Relaxed surfaces of CaY2Te4 (P2/m)

Miller indices refer to the conventional cell with roughly a = 7.6 Å, b = 4.4 Å, c = 7.7 Å, beta = 108.0°. A slab's termination, or an adsorbate's site, needn't be the most stable one. Unless it was free, the lattice is the bulk crystal's, which may come from another functional.

A (111) slab (4 Ca, 16 Te and 8 Y atoms), relaxed in r2SCAN+rVV10:
28
Lattice="8.6869 0 0 0.1579 8.8204 0 0 0 24.7435" pbc="T T F"
Te 4.424 8.565 7.096
Te 0.11 4.47 7.647
Te 8.823 8.726 7.615
Ca 2.294 2.071 7.717
Te 4.467 4.407 7.73
Y 6.593 6.665 7.836
Y 2.308 6.603 7.922
Ca 8.678 0.014 10.739
Te 2.261 2.205 10.847
Y 4.421 4.392 10.776
Y 8.754 4.39 10.79
Te 6.566 6.624 10.822
Te 6.55 2.258 10.871
Te 2.284 6.558 10.904
Te 4.346 0.121 13.84
Te 0.065 0.056 13.921
Te 0.081 4.421 13.872
Te 4.369 4.475 13.897
Y 2.209 2.287 13.968
Y 6.563 2.289 13.954
Ca 6.64 6.665 14.005
Y 4.322 0.076 16.821
Y 0.037 0.014 16.908
Te 2.163 2.272 17.013
Ca 4.336 4.608 17.026
Te 6.52 2.209 17.096
Te 6.652 6.774 17.128
Te 2.364 6.935 17.647

A (001) slab (4 Ca, 16 Te and 8 Y atoms), relaxed in r2SCAN+rVV10:
28
Lattice="7.4984 0 0 0 8.772 0 0 0 29.8481" pbc="T T F"
Ca 0.028 0 8.117
Te 4.976 0 9.5
Te 1.365 2.216 9.48
Te 5.047 4.386 9.509
Te 1.365 6.556 9.48
Y 2.611 4.386 11.249
Y 2.5 0 11.332
Y 6.301 2.254 11.266
Y 6.301 6.518 11.266
Te 0.032 0 13.022
Te 0.116 4.386 13.021
Te 3.779 2.19 13.081
Te 3.779 6.582 13.081
Ca 5.096 0 14.931
Ca 5.135 4.386 14.917
Te 2.617 0 16.827
Te 6.453 2.196 16.767
Te 2.701 4.386 16.827
Te 6.453 6.576 16.767
Y 0.233 4.386 18.516
Y 0.122 0 18.599
Y 3.931 2.132 18.582
Y 3.931 6.64 18.582
Te 5.185 0 20.339
Te 5.256 4.386 20.348
Te 1.368 2.17 20.368
Te 1.368 6.602 20.368
Ca 2.706 4.386 21.731

A (10-1) slab (6 Ca, 24 Te and 12 Y atoms), relaxed in r2SCAN+rVV10:
42
Lattice="4.386 0 0 0 17.7858 0 0 0 33.78" pbc="T T F"
Te 0 4.306 7.588
Te 0 0.104 7.761
Y 2.193 2.258 7.879
Te 2.193 11.16 10.262
Ca 0 4.555 10.589
Te 2.193 6.983 10.6
Y 0 0.067 10.699
Te 2.193 15.6 10.762
Te 2.193 2.246 10.941
Y 0 9.138 10.878
Ca 0 13.335 10.935
Y 2.193 6.887 13.732
Te 0 0.051 13.803
Te 0 4.759 13.752
Te 0 9.115 13.783
Y 2.193 15.706 13.867
Te 0 13.503 13.973
Te 2.193 2.565 16.779
Y 0 4.713 16.791
Te 2.193 6.902 16.828
Ca 0 0.266 16.89
Ca 0 9.159 16.89
Te 2.193 11.415 16.952
Y 0 13.604 16.989
Te 2.193 15.752 17.001
Te 0 4.814 19.807
Y 2.193 2.611 19.913
Te 0 0.48 19.977
Te 0 9.202 19.998
Y 2.193 11.43 20.048
Te 0 13.558 20.028
Ca 0 4.982 22.845
Te 2.193 16.071 22.839
Y 0 9.179 22.902
Te 2.193 2.717 23.018
Y 0 0.464 23.081
Te 2.193 11.334 23.18
Ca 0 13.762 23.191
Te 2.193 7.157 23.518
Y 2.193 16.06 25.901
Te 0 0.428 26.019
Te 0 14.011 26.192

A (110) slab (8 Ca, 32 Te and 16 Y atoms), relaxed in r2SCAN+rVV10:
56
Lattice="8.6869 0 0 -4.1131 14.7457 0 0 0 30.2407" pbc="T T F"
Te 4.528 11.625 7.418
Ca 4.46 14.734 7.961
Te 6.618 2.317 8.14
Te 0.186 9.655 8.473
Te 2.219 1.959 8.551
Y 2.343 11.413 9.511
Y 4.468 3.744 9.62
Y -1.947 11.45 9.562
Y 0.051 3.794 9.71
Te 2.296 5.797 10.326
Te 6.566 5.833 10.445
Te 0.26 13.39 10.38
Te 4.487 13.467 10.749
Ca 0.121 7.984 11.108
Ca 2.236 0.641 11.408
Te 2.445 9.999 12.2
Te -1.982 10.063 12.248
Te 4.511 2.586 12.37
Te 0.084 2.627 12.456
Y 2.306 4.634 13.245
Y 0.26 12.004 13.231
Y 6.648 4.64 13.263
Y 4.587 11.973 13.291
Te 0.124 6.615 14.149
Te 4.505 6.548 14.209
Te -1.914 13.968 14.213
Te 2.44 13.917 14.263
Ca 2.365 8.624 15.03
Ca 4.437 1.22 15.211
Te 2.296 3.295 16.032
Te 4.603 10.621 16.027
Te 0.248 10.673 15.978
Te 6.677 3.228 16.092
Y -1.899 12.617 16.95
Y 0.153 5.203 16.977
Y 4.495 5.21 16.996
Y 2.429 12.586 17.009
Te -1.97 7.217 17.785
Te 2.29 7.258 17.871
Te -4.017 14.526 17.992
Te 0.244 14.59 18.041
Ca 4.565 9.203 18.833
Ca 6.68 1.86 19.133
Te -1.799 11.122 19.492
Te 0.235 4.01 19.796
Te 4.505 4.047 19.914
Te 2.428 11.199 19.861
Y 6.75 6.049 20.53
Y 2.334 6.1 20.62
Y 4.635 13.139 20.678
Y 0.345 13.176 20.73
Te 4.582 7.885 21.689
Te 6.615 0.189 21.768
Te 0.184 7.527 22.101
Ca -1.771 9.856 22.28
Te -1.84 12.965 22.822
